Relaxed crystal structures

PbPdF6 (R-3), relaxed in r2SCAN+rVV10:
{"group": "R-3", "cell": {"a": 5.21, "c": 14.996}, "sites": [["Pb", "3a", 0, 0, 0], ["Pd", "3b", 0, 0, 0.5], ["F", "18f", 0.0515, 0.32, 0.4251]]}

Li2PbF6 (R-3), relaxed in r2SCAN+rVV10:
{"group": "R-3", "cell": {"a": 5.412, "c": 12.74}, "sites": [["Pb", "3a", 0, 0, 0], ["Li", "6c", 0, 0, 0.3392], ["F", "18f", 0.3409, 0.0045, 0.0774]]}

LiPbF3 (R-3), relaxed in r2SCAN+rVV10:
{"group": "R-3", "cell": {"a": 5.148, "c": 19.847}, "sites": [["Pb", "6c", 0, 0, 0.1124], ["Li", "6c", 0, 0, 0.3337], ["F", "18f", 0.3592, 0.0007, 0.0565]]}

PbPtF6 (R-3), relaxed in r2SCAN+rVV10:
{"group": "R-3", "cell": {"a": 7.105, "c": 7.01}, "sites": [["Pb", "3a", 0, 0, 0], ["Pt", "3b", 0, 0, 0.5], ["F", "18f", 0.2343, 0.0591, 0.3238]]}

BaPtF6 (R-3), relaxed in r2SCAN+rVV10:
{"group": "R-3", "cell": {"a": 7.291, "c": 7.191}, "sites": [["Ba", "3a", 0, 0, 0], ["Pt", "3b", 0, 0, 0.5], ["F", "18f", 0.2316, 0.0589, 0.3317]]}

PbZnF6 (R-3), relaxed in r2SCAN+rVV10:
{"group": "R-3", "cell": {"a": 7.934, "c": 5.846}, "sites": [["Pb", "3a", 0, 0, 0], ["Zn", "3b", 0, 0, 0.5], ["F", "18f", 0.1881, 0.0023, 0.2545]]}

SrPbF6 (R-3), relaxed in r2SCAN+rVV10:
{"group": "R-3", "cell": {"a": 7.099, "c": 7.247}, "sites": [["Sr", "3a", 0, 0, 0], ["Pb", "3b", 0, 0, 0.5], ["F", "18f", 0.2424, 0.0532, 0.3118]]}

CaPbF6 (R-3), relaxed in r2SCAN+rVV10:
{"group": "R-3", "cell": {"a": 6.888, "c": 7.138}, "sites": [["Ca", "3a", 0, 0, 0], ["Pb", "3b", 0, 0, 0.5], ["F", "18f", 0.2457, 0.0516, 0.3054]]}

PbCdF6 (R-3), relaxed in r2SCAN+rVV10:
{"group": "R-3", "cell": {"a": 6.782, "c": 7.135}, "sites": [["Cd", "3a", 0, 0, 0], ["Pb", "3b", 0, 0, 0.5], ["F", "18f", 0.2495, 0.0517, 0.3051]]}

BaPbF6 (R-3), relaxed in r2SCAN+rVV10:
{"group": "R-3", "cell": {"a": 7.368, "c": 7.455}, "sites": [["Ba", "3a", 0, 0, 0], ["Pb", "3b", 0, 0, 0.5], ["F", "18f", 0.2383, 0.0539, 0.3215]]}
